Relaxed structures: ScInTe2

In ScInTe2, a fraction x of the In atoms was replaced by Tl. Every composition used one cell of 12 atoms with 3 of these sites, and the atoms and the lattice relaxed.

ScInTe2 (C2/m), relaxed in r2SCAN (our DFT code):
{"group": "C2/m", "cell": {"a": 7.329, "b": 4.232, "c": 8.327, "beta": 107.07}, "sites": [["In", "2d", 0, 0.5, 0.5], ["Sc", "2a", 0, 0, 0], ["Te", "4i", 0.2364, 0.5, 0.2093]]}

ScInTe2 (C2/m), relaxed in PBEsol (our DFT code):
{"group": "C2/m", "cell": {"a": 7.164, "b": 4.141, "c": 8.177, "beta": 106.97}, "sites": [["In", "2d", 0, 0.5, 0.5], ["Sc", "2a", 0, 0, 0], ["Te", "4i", 0.2381, 0.5, 0.2146]]}

ScInTe2 (C2/m), relaxed in BEEF-vdW (VASP):
{"group": "C2/m", "cell": {"a": 7.423, "b": 4.285, "c": 8.505, "beta": 106.92}, "sites": [["In", "2d", 0, 0.5, 0.5], ["Sc", "2a", 0, 0, 0], ["Te", "4i", 0.2349, 0.5, 0.2045]]}

ScInTe2 (C2/m), relaxed in r2SCAN+SOC (our DFT code):
{"group": "C2/m", "cell": {"a": 7.329, "b": 4.23, "c": 8.327, "beta": 107.05}, "sites": [["In", "2d", 0, 0.5, 0.5], ["Sc", "2a", 0, 0, 0], ["Te", "4i", 0.2364, 0.5, 0.2093]]}

ScInTe2 (started in C2/m), relaxed in HSE06 (our DFT code):
{"group": "R-3m", "cell": {"a": 4.224, "c": 24.072}, "sites": [["In", "3b", 0, 0, 0.5], ["Sc", "3a", 0, 0, 0], ["Te", "6c", 0, 0, 0.2646]]}

ScInTe2 (C2/m), relaxed in LDA (CP2K):
{"group": "C2/m", "cell": {"a": 7.121, "b": 4.116, "c": 8.09, "beta": 107.06}, "sites": [["In", "2d", 0, 0.5, 0.5], ["Sc", "2a", 0, 0, 0], ["Te", "4i", 0.2383, 0.5, 0.2149]]}

Sc3TlIn2Te6 (C2/m), relaxed in PBEsol (our DFT code):
{"group": "C2/m", "cell": {"a": 7.194, "b": 12.461, "c": 8.219, "beta": 106.92}, "sites": [["In", "4h", 0, 0.1671, 0.5], ["Sc", "2a", 0, 0, 0], ["Sc", "4g", 0, 0.3342, 0], ["Te", "4i", 0.2403, 0.5, 0.2122], ["Te", "8j", 0.2356, 0.1682, 0.2117], ["Tl", "2d", 0, 0.5, 0.5]]}

Sc3TlIn2Te6 (C2/m), relaxed in BEEF-vdW (VASP):
{"group": "C2/m", "cell": {"a": 7.438, "b": 12.881, "c": 8.543, "beta": 106.87}, "sites": [["In", "4h", 0, 0.1669, 0.5], ["Sc", "2a", 0, 0, 0], ["Sc", "4g", 0, 0.3336, 0], ["Te", "4i", 0.2361, 0.5, 0.2027], ["Te", "8j", 0.2333, 0.1676, 0.2027], ["Tl", "2d", 0, 0.5, 0.5]]}

Sc3TlIn2Te6 (C2/m), relaxed in HSE06 (our DFT code):
{"group": "C2/m", "cell": {"a": 7.335, "b": 12.705, "c": 8.425, "beta": 106.87}, "sites": [["In", "4h", 0, 0.1669, 0.5], ["Sc", "2a", 0, 0, 0], ["Sc", "4g", 0, 0.3337, 0], ["Te", "4i", 0.2365, 0.5, 0.2043], ["Te", "8j", 0.2339, 0.1675, 0.2042], ["Tl", "2d", 0, 0.5, 0.5]]}

Sc3TlIn2Te6 (C2/m), relaxed in LDA (CP2K):
{"group": "C2/m", "cell": {"a": 7.146, "b": 12.381, "c": 8.135, "beta": 107.0}, "sites": [["In", "4h", 0, 0.167, 0.5], ["Sc", "2a", 0, 0, 0], ["Sc", "4g", 0, 0.3343, 0], ["Te", "4i", 0.2406, 0.5, 0.2124], ["Te", "8j", 0.2357, 0.1682, 0.2121], ["Tl", "2d", 0, 0.5, 0.5]]}

Sc3Tl2InTe6 (C2/m), relaxed in PBEsol (our DFT code):
{"group": "C2/m", "cell": {"a": 7.217, "b": 12.497, "c": 8.269, "beta": 106.9}, "sites": [["In", "2c", 0, 0, 0.5], ["Sc", "2b", 0, 0.5, 0], ["Sc", "4g", 0, 0.1674, 0], ["Te", "4i", 0.2336, 0, 0.209], ["Te", "8j", 0.2378, 0.3347, 0.2094], ["Tl", "4h", 0, 0.3337, 0.5]]}

Sc3Tl2InTe6 (C2/m), relaxed in BEEF-vdW (VASP):
{"group": "C2/m", "cell": {"a": 7.451, "b": 12.904, "c": 8.586, "beta": 106.81}, "sites": [["In", "2c", 0, 0, 0.5], ["Sc", "2b", 0, 0.5, 0], ["Sc", "4g", 0, 0.1669, 0], ["Te", "4i", 0.232, 0, 0.2009], ["Te", "8j", 0.2345, 0.3342, 0.2009], ["Tl", "4h", 0, 0.3335, 0.5]]}

Sc3Tl2InTe6 (C2/m), relaxed in HSE06 (our DFT code):
{"group": "C2/m", "cell": {"a": 7.352, "b": 12.734, "c": 8.456, "beta": 106.85}, "sites": [["In", "2c", 0, 0, 0.5], ["Sc", "2b", 0, 0.5, 0], ["Sc", "4g", 0, 0.167, 0], ["Te", "4i", 0.2325, 0, 0.2026], ["Te", "8j", 0.2351, 0.3342, 0.2026], ["Tl", "4h", 0, 0.3335, 0.5]]}

ScTlTe2 (R-3m), relaxed in BEEF-vdW (VASP):
{"group": "R-3m", "cell": {"a": 4.309, "c": 24.771}, "sites": [["Sc", "3a", 0, 0, 0], ["Te", "6c", 0, 0, 0.2669], ["Tl", "3b", 0, 0, 0.5]]}
